Relaxed structures from a DFT study of these cases:
- the reaction Co(OCH3)* + Cl* + CH3OH(g) → Co(OCH3)2* + HCl(g) at a top Co atom (originally bonded to 5 Cl) on CoCl2(10-14)
- the reaction Co(OCH3)2* → Co vacancy + Co(OCH3)2(g) at a top Co atom (originally bonded to 5 Cl) on CoCl2(10-14)
- the reaction Co* + 2 Cl* → Co vacancy + CoCl2(g) at a top Co atom (originally bonded to 5 Cl) on CoCl2(10-14)
- the reaction Co* + 2 Cl* + 2 CH3OH(g) → Co vacancy + Co(OCH3)2(g) + 2 HCl(g) at a top Co atom (originally bonded to 5 Cl) on CoCl2(10-14)
- the etch reaction CoCl2(s) + 2 CH3OH(g) → Co(OCH3)2(g) + 2 HCl(g) of bulk CoCl2 (R-3m)
- a top Co atom (originally bonded to 5 Cl) carrying 1 OCH3 (the surface has 1 Cl fewer) on CoCl2(10-14)
- a top Co atom (originally bonded to 5 Cl) carrying 2 OCH3 (the surface has 2 Cl fewer) on CoCl2(10-14)

They can include metastable forms and reference structures, such as a clean host or a free molecule. Learned potentials proposed many of the starting structures, and made any amorphous part.

A slab (2 C, 46 Cl, 24 Co, 6 H and 2 O atoms, net moment 72 μB), relaxed in r2SCAN+rVV10 with the first 18 atoms held:
80
Lattice="12.6963 0 0 4.9352 11.6979 0 0 0 27.5" pbc="T T F"
Cl 12.586 0.162 6.004
Cl 2.826 2.115 6
Cl 5.766 4.064 6.002
Cl 8.706 6.013 6.003
Cl 11.646 7.96 6.004
Cl 14.584 9.909 6.005
Cl 7.898 0.851 6.411
Cl 10.836 2.801 6.411
Cl 13.774 4.753 6.413
Cl 4.016 6.702 6.414
Cl 6.955 8.65 6.414
Cl 9.894 10.598 6.411
Co 10.335 0.365 6.519
Co 13.272 2.317 6.518
Co 3.514 4.268 6.518
Co 6.454 6.216 6.52
Co 9.395 8.165 6.52
Co 12.332 10.114 6.519
Cl 10.189 0.589 8.848
Co 7.786 1.009 8.824
Co 10.735 2.965 8.824
Co 13.678 4.915 8.827
Co 3.924 6.861 8.829
Co 6.842 8.799 8.829
Co 9.78 10.753 8.827
Cl 5.404 1.41 8.903
Cl 13.141 2.539 8.852
Cl 8.347 3.364 8.896
Cl 3.384 4.476 8.858
Cl 11.291 5.317 8.902
Cl 6.324 6.411 8.86
Cl 14.232 7.26 8.875
Cl 9.249 8.369 8.859
Cl 4.472 9.202 8.854
Cl 12.179 10.324 8.852
Cl 7.404 11.155 8.876
Cl 12.671 0.032 11.214
Cl 14.676 9.784 11.212
Cl 7.73 1.078 11.271
Cl 2.943 1.918 11.341
Cl 10.694 3.045 11.27
Co 8.306 3.429 11.331
Cl 13.635 5.018 11.277
Cl 3.869 6.963 11.281
Co 14.196 7.386 11.31
Cl 11.784 7.782 11.34
Cl 6.768 8.892 11.284
Co 4.371 9.353 11.336
Cl 9.702 10.834 11.278
Co 7.303 11.239 11.311
Co 5.348 1.473 11.352
Cl 5.897 3.864 11.376
Co 11.257 5.395 11.351
Cl 8.842 5.818 11.376
O 4.177 9.655 13.272
Co 12.457 0.045 13.56
Co 14.73 9.972 13.558
Co 2.715 2.056 13.667
Cl 8.274 3.481 13.724
Co 5.755 3.943 13.715
Co 8.806 5.96 13.718
Cl 14.182 7.553 13.737
Co 11.725 8.028 13.668
Cl 7.157 11.321 13.742
Cl 5.236 1.565 13.779
Cl 11.218 5.535 13.778
Cl 13.145 2.236 14.14
H 4.366 7.764 14.109
H 5.845 8.745 14.112
Cl 12.442 10.184 14.142
Cl 3.485 4.186 14.216
Cl 9.46 8.147 14.214
C 4.761 8.774 14.233
O 15.558 11.612 14.173
Cl 6.582 6.004 14.413
H 8.971 0.798 15.05
H 10.452 1.773 15.063
C 10.055 0.762 15.169
H 4.525 9.126 15.244
H 10.293 0.388 16.17

A slab (2 C, 46 Cl, 24 Co, 6 H and 2 O atoms, net moment 72 μB), relaxed in r2SCAN+rVV10 with the first 18 atoms held:
80
Lattice="12.6963 0 0 4.9352 11.6979 0 0 0 27.5" pbc="T T F"
Cl 12.586 0.162 6.004
Cl 2.826 2.115 6
Cl 5.766 4.064 6.002
Cl 8.706 6.013 6.003
Cl 11.646 7.96 6.004
Cl 14.584 9.909 6.005
Cl 7.898 0.851 6.411
Cl 10.836 2.801 6.411
Cl 13.774 4.753 6.413
Cl 4.016 6.702 6.414
Cl 6.955 8.65 6.414
Cl 9.894 10.598 6.411
Co 10.335 0.365 6.519
Co 13.272 2.317 6.518
Co 3.514 4.268 6.518
Co 6.454 6.216 6.52
Co 9.395 8.165 6.52
Co 12.332 10.114 6.519
Cl 10.189 0.589 8.848
Co 7.787 1.009 8.824
Co 10.735 2.965 8.824
Co 13.678 4.915 8.827
Co 3.924 6.861 8.828
Co 6.842 8.799 8.829
Co 9.78 10.753 8.827
Cl 5.404 1.411 8.903
Cl 13.141 2.539 8.851
Cl 8.347 3.364 8.896
Cl 3.385 4.476 8.858
Cl 11.29 5.316 8.902
Cl 6.324 6.411 8.86
Cl 14.232 7.26 8.875
Cl 9.248 8.369 8.859
Cl 4.473 9.202 8.855
Cl 12.179 10.325 8.852
Cl 7.404 11.155 8.876
Cl 12.672 0.034 11.214
Cl 14.676 9.783 11.212
Cl 7.73 1.078 11.271
Cl 2.943 1.918 11.342
Cl 10.695 3.045 11.271
Co 8.307 3.429 11.332
Cl 13.635 5.017 11.277
Cl 3.87 6.962 11.281
Co 14.196 7.385 11.311
Cl 11.785 7.782 11.341
Cl 6.767 8.892 11.284
Co 4.371 9.353 11.336
Cl 9.703 10.834 11.278
Co 7.304 11.238 11.312
Co 5.348 1.473 11.352
Cl 5.898 3.864 11.376
Co 11.257 5.395 11.35
Cl 8.842 5.817 11.377
O 4.176 9.655 13.271
Co 12.458 0.046 13.561
Co 14.732 9.973 13.558
Co 2.716 2.057 13.667
Cl 8.275 3.481 13.725
Co 5.756 3.944 13.716
Co 8.808 5.96 13.719
Cl 14.181 7.553 13.738
Co 11.727 8.029 13.668
Cl 7.157 11.321 13.742
Cl 5.236 1.566 13.78
Cl 11.218 5.535 13.779
Cl 13.146 2.236 14.141
H 4.365 7.763 14.107
H 5.844 8.745 14.111
Cl 12.444 10.185 14.141
Cl 3.486 4.187 14.215
Cl 9.462 8.148 14.214
C 4.76 8.773 14.231
O 15.56 11.612 14.175
Cl 6.583 6.004 14.413
H 8.973 0.794 15.058
H 10.45 1.776 15.06
C 10.058 0.763 15.171
H 4.524 9.125 15.243
H 10.302 0.393 16.172

A slab (2 C, 46 Cl, 24 Co, 6 H and 2 O atoms, net moment 72 μB), relaxed in r2SCAN+rVV10 with the first 18 atoms held:
80
Lattice="12.6963 0 0 4.9352 11.6979 0 0 0 27.5" pbc="T T F"
Cl 12.586 0.162 6.004
Cl 2.826 2.115 6
Cl 5.766 4.064 6.002
Cl 8.706 6.013 6.003
Cl 11.646 7.96 6.004
Cl 14.584 9.909 6.005
Cl 7.898 0.851 6.411
Cl 10.836 2.801 6.411
Cl 13.774 4.753 6.413
Cl 4.016 6.702 6.414
Cl 6.955 8.65 6.414
Cl 9.894 10.598 6.411
Co 10.335 0.365 6.519
Co 13.272 2.317 6.518
Co 3.514 4.268 6.518
Co 6.454 6.216 6.52
Co 9.395 8.165 6.52
Co 12.332 10.114 6.519
Co 7.792 1.022 8.814
Co 10.737 2.967 8.826
Co 13.677 4.923 8.836
Co 3.898 6.843 8.827
Cl 9.255 8.372 8.849
Co 6.851 8.797 8.823
Cl 12.195 10.338 8.85
Co 9.788 10.756 8.826
Cl 10.201 0.59 8.854
Cl 5.405 1.413 8.899
Cl 13.137 2.532 8.862
Cl 8.348 3.375 8.88
Cl 3.374 4.458 8.858
Cl 11.292 5.315 8.882
Cl 6.308 6.41 8.855
Cl 14.227 7.263 8.876
Cl 4.472 9.194 8.881
Cl 7.406 11.152 8.91
Cl 11.731 7.838 11.25
Cl 7.752 1.119 11.255
Co 5.359 1.478 11.346
Cl 10.669 3.072 11.277
Co 8.287 3.484 11.315
Cl 13.613 5.034 11.299
Co 11.243 5.441 11.318
Cl 8.833 5.855 11.317
Cl 3.817 6.905 11.272
Cl 6.802 8.851 11.259
Co 4.407 9.242 11.312
Cl 14.704 9.78 11.267
Cl 9.743 10.824 11.27
Cl 2.949 1.893 11.395
Cl 5.877 3.872 11.359
Co 14.135 7.424 11.38
Co 7.36 11.197 11.364
Cl 4.955 11.616 11.377
O 13.906 7.739 13.333
Co 8.722 6.104 13.645
Co 11.781 8.004 13.595
Co 14.721 9.819 13.627
H 9.028 0.979 13.695
Cl 5.346 1.539 13.739
Co 2.804 1.943 13.739
Co 5.798 4.018 13.704
Cl 11.209 5.583 13.735
Cl 4.366 9.156 13.728
Co 17.469 11.622 13.723
Cl 8.228 3.654 13.756
Cl 7.286 11.25 13.792
Cl 9.49 8.219 14.149
H 14.033 5.831 14.161
Cl 6.451 6.215 14.184
H 15.543 6.761 14.16
O 15.587 11.488 14.188
H 10.464 1.856 14.253
Cl 13.234 2.12 14.262
C 14.461 6.827 14.288
C 9.861 0.957 14.399
Cl 3.578 4.038 14.389
Cl 12.544 10.037 14.423
H 14.245 7.184 15.302
H 9.46 0.959 15.416

A slab (2 C, 46 Cl, 24 Co, 6 H and 2 O atoms, net moment 72 μB), relaxed in r2SCAN+rVV10 with the first 18 atoms held:
80
Lattice="12.6963 0 0 4.9352 11.6979 0 0 0 27.5" pbc="T T F"
Cl 12.586 0.162 6.004
Cl 2.826 2.115 6
Cl 5.766 4.064 6.002
Cl 8.706 6.013 6.003
Cl 11.646 7.96 6.004
Cl 14.584 9.909 6.005
Cl 7.898 0.851 6.411
Cl 10.836 2.801 6.411
Cl 13.774 4.753 6.413
Cl 4.016 6.702 6.414
Cl 6.955 8.65 6.414
Cl 9.894 10.598 6.411
Co 10.335 0.365 6.519
Co 13.272 2.317 6.518
Co 3.514 4.268 6.518
Co 6.454 6.216 6.52
Co 9.395 8.165 6.52
Co 12.332 10.114 6.519
Co 7.795 1.017 8.822
Co 10.739 2.965 8.827
Co 13.68 4.914 8.828
Co 3.908 6.847 8.831
Co 6.841 8.804 8.828
Cl 12.186 10.336 8.847
Co 9.785 10.753 8.826
Cl 10.201 0.588 8.852
Cl 5.407 1.412 8.896
Cl 13.143 2.528 8.858
Cl 8.352 3.367 8.903
Cl 3.385 4.463 8.859
Cl 11.294 5.311 8.875
Cl 6.312 6.417 8.86
Cl 14.233 7.254 8.854
Cl 9.241 8.374 8.852
Cl 4.464 9.203 8.875
Cl 7.401 11.16 8.902
Cl 11.735 7.832 11.216
Cl 14.664 9.775 11.215
Cl 7.756 1.094 11.269
Co 5.367 1.477 11.331
Cl 10.696 3.067 11.276
Cl 13.625 5.017 11.282
Co 11.254 5.436 11.311
Cl 8.844 5.831 11.342
Cl 3.83 6.94 11.283
Co 14.131 7.403 11.335
Cl 6.764 8.884 11.277
Co 4.364 9.288 11.31
Cl 9.725 10.825 11.271
Cl 4.935 11.663 11.341
Cl 2.958 1.914 11.376
Co 8.316 3.444 11.35
Cl 5.901 3.866 11.377
Co 7.341 11.223 11.35
O 13.934 7.696 13.275
Co 11.8 8.015 13.565
Co 14.462 9.786 13.564
Co 12.478 0.106 13.668
Cl 5.333 1.528 13.723
Co 2.822 1.994 13.717
Co 5.873 4.009 13.721
Cl 11.242 5.596 13.74
Co 8.791 6.08 13.67
Cl 4.22 9.365 13.74
Cl 8.28 3.579 13.778
Cl 7.232 11.31 13.777
Cl 10.212 0.28 14.145
H 14.126 5.801 14.105
H 2.909 6.78 14.101
Cl 9.512 8.234 14.147
Cl 13.249 2.237 14.215
Cl 6.527 6.197 14.215
C 14.522 6.811 14.229
O 12.622 9.665 14.162
Cl 3.649 4.053 14.418
H 10.966 10.566 15.011
H 12.455 11.528 15.042
C 12.048 10.521 15.146
H 14.293 7.16 15.242
H 12.266 10.15 16.153

A molecule (2 C, 1 Co, 6 H and 2 O atoms, net moment 3 μB), relaxed in r2SCAN+rVV10:
11
pbc="F F F"
Co 0.015 -0.025 0.002
O -0.768 -0.54 -1.427
C -0.923 -0.651 -2.804
H -1.874 -0.205 -3.115
H -0.113 -0.145 -3.34
H -0.929 -1.705 -3.101
O 0.798 0.499 1.428
C 0.919 0.658 2.804
H 0.062 0.227 3.333
H 1.83 0.166 3.163
H 0.983 1.721 3.058

A molecule (2 C, 1 Co, 6 H and 2 O atoms, net moment 3 μB), relaxed in r2SCAN+rVV10:
11
pbc="F F F"
Co -0.639 -0.03 -0.105
O -0.414 -1.687 -0.465
C 0.362 -2.774 -0.851
H 1.291 -2.819 -0.272
H -0.191 -3.705 -0.687
H 0.62 -2.711 -1.914
O -0.695 1.634 0.283
C -0.186 2.783 0.88
H -0.74 3.661 0.531
H -0.279 2.729 1.97
H 0.871 2.92 0.63

A molecule (2 C, 1 Co, 6 H and 2 O atoms, net moment 3 μB), relaxed in r2SCAN+rVV10:
11
pbc="F F F"
Co -0.01 0.001 0.004
O -0.53 -0.196 -1.612
C -1.013 -0.927 -2.692
H -2.027 -0.6 -2.948
H -0.374 -0.773 -3.568
H -1.042 -1.999 -2.469
O 0.517 0.197 1.618
C 1.016 0.927 2.691
H 0.427 0.722 3.592
H 2.055 0.646 2.892
H 0.981 2.003 2.493
